Relaxed surfaces of Na2PaBr6 (Pnnm)

Miller indices refer to the conventional cell with roughly a = 6.7 Å, b = 7.1 Å, c = 12.7 Å. A slab's termination, or an adsorbate's site, needn't be the most stable one. Unless it was free, the lattice is the bulk crystal's, which may come from another functional.

A (110) slab (24 Br, 8 Na and 4 Pa atoms, net moment 4 μB), relaxed in r2SCAN+rVV10:
36
Lattice="9.5543 0 0 0 12.6856 0 0 0 25.7576" pbc="T T F"
Br 9.46 0 7.865
Br 5.703 4.269 8.579
Br 5.703 8.417 8.579
Br 2.581 6.343 9.873
Br 2.527 2.034 10.037
Br 2.527 10.651 10.037
Pa 5.387 6.343 10.378
Pa 0.602 0 10.467
Na 0.655 4.243 10.532
Na 0.655 8.443 10.532
Na 5.404 2.216 10.635
Na 5.404 10.47 10.635
Br 8.193 6.343 10.831
Br 8.304 2.072 10.974
Br 8.304 10.613 10.974
Br 5.027 4.409 12.405
Br 5.027 8.277 12.405
Br 5.102 0 12.486
Br 1.203 0 13.272
Br 1.278 4.409 13.352
Br 1.278 8.277 13.352
Br 7.556 2.072 14.784
Br 7.556 10.613 14.784
Br 7.667 6.343 14.926
Na 0.901 2.216 15.123
Na 0.901 10.47 15.123
Na 5.65 4.243 15.226
Na 5.65 8.443 15.226
Pa 5.703 0 15.291
Pa 0.918 6.343 15.379
Br 3.779 2.034 15.721
Br 3.779 10.651 15.721
Br 3.724 6.343 15.884
Br 0.602 4.269 17.179
Br 0.602 8.417 17.179
Br 6.399 0 17.892

A (110) slab with CO added as an adsorbate (24 Br, 1 C, 8 Na, 1 O and 4 Pa atoms, net moment 4 μB), relaxed in r2SCAN+rVV10 with the first 18 atoms held:
38
Lattice="9.5543 0 0 0 12.6856 0 0 0 25.7576" pbc="T T F"
Br 9.46 0 6.615
Br 5.703 4.269 7.329
Br 5.703 8.417 7.329
Br 2.581 6.343 8.623
Br 2.527 2.034 8.787
Br 2.527 10.651 8.787
Pa 5.387 6.343 9.128
Pa 0.602 0 9.217
Na 0.655 4.243 9.282
Na 0.655 8.443 9.282
Na 5.404 2.216 9.385
Na 5.404 10.47 9.385
Br 8.193 6.343 9.581
Br 8.304 2.072 9.724
Br 8.304 10.613 9.724
Br 5.102 0 11.236
Br 5.027 4.409 11.155
Br 5.027 8.277 11.155
Br 1.207 12.682 12.02
Br 1.275 4.431 12.099
Br 1.285 8.299 12.109
Br 7.561 2.062 13.493
Br 7.547 10.625 13.565
Br 7.669 6.387 13.651
Na 0.896 2.227 13.846
Na 0.897 10.482 13.888
Pa 5.696 0.021 14.038
Na 5.675 4.259 13.999
Na 5.627 8.457 13.976
Pa 0.908 6.361 14.128
Br 3.764 2.046 14.441
Br 3.775 10.672 14.498
Br 3.707 6.354 14.652
Br 0.554 4.273 15.915
Br 0.591 8.424 15.941
C 6.372 3.988 16.518
Br 6.392 0.093 16.646
O 6.656 3.857 17.597

A (110) slab with CO added as an adsorbate (24 Br, 1 C, 8 Na, 1 O and 4 Pa atoms, net moment 4 μB), relaxed in r2SCAN+rVV10 with the first 18 atoms held:
38
Lattice="9.5543 0 0 0 12.6856 0 0 0 25.7576" pbc="T T F"
Br 9.46 0 6.615
Br 5.703 4.269 7.329
Br 5.703 8.417 7.329
Br 2.581 6.343 8.623
Br 2.527 2.034 8.787
Br 2.527 10.651 8.787
Pa 5.387 6.343 9.128
Pa 0.602 0 9.217
Na 0.655 4.243 9.282
Na 0.655 8.443 9.282
Na 5.404 2.216 9.385
Na 5.404 10.47 9.385
Br 8.193 6.343 9.581
Br 8.304 2.072 9.724
Br 8.304 10.613 9.724
Br 5.102 0 11.236
Br 5.027 4.409 11.155
Br 5.027 8.277 11.155
Br 1.137 0.002 12.026
Br 1.233 4.423 12.132
Br 1.233 8.262 12.13
Br 7.433 2.317 13.433
Br 7.434 10.375 13.448
Br 7.546 6.348 13.7
Na 0.885 2.209 13.891
Na 0.886 10.477 13.886
Pa 5.819 0.006 14.044
Na 5.447 4.302 14
Na 5.44 8.392 14
Pa 0.784 6.343 14.152
Br 3.778 1.971 14.368
Br 3.777 10.726 14.376
Br 3.578 6.343 14.758
C 8.26 0.011 14.876
O 9.332 0.014 15.268
Br 0.483 4.25 15.941
Br 0.487 8.437 15.94
Br 6.045 0.008 16.765
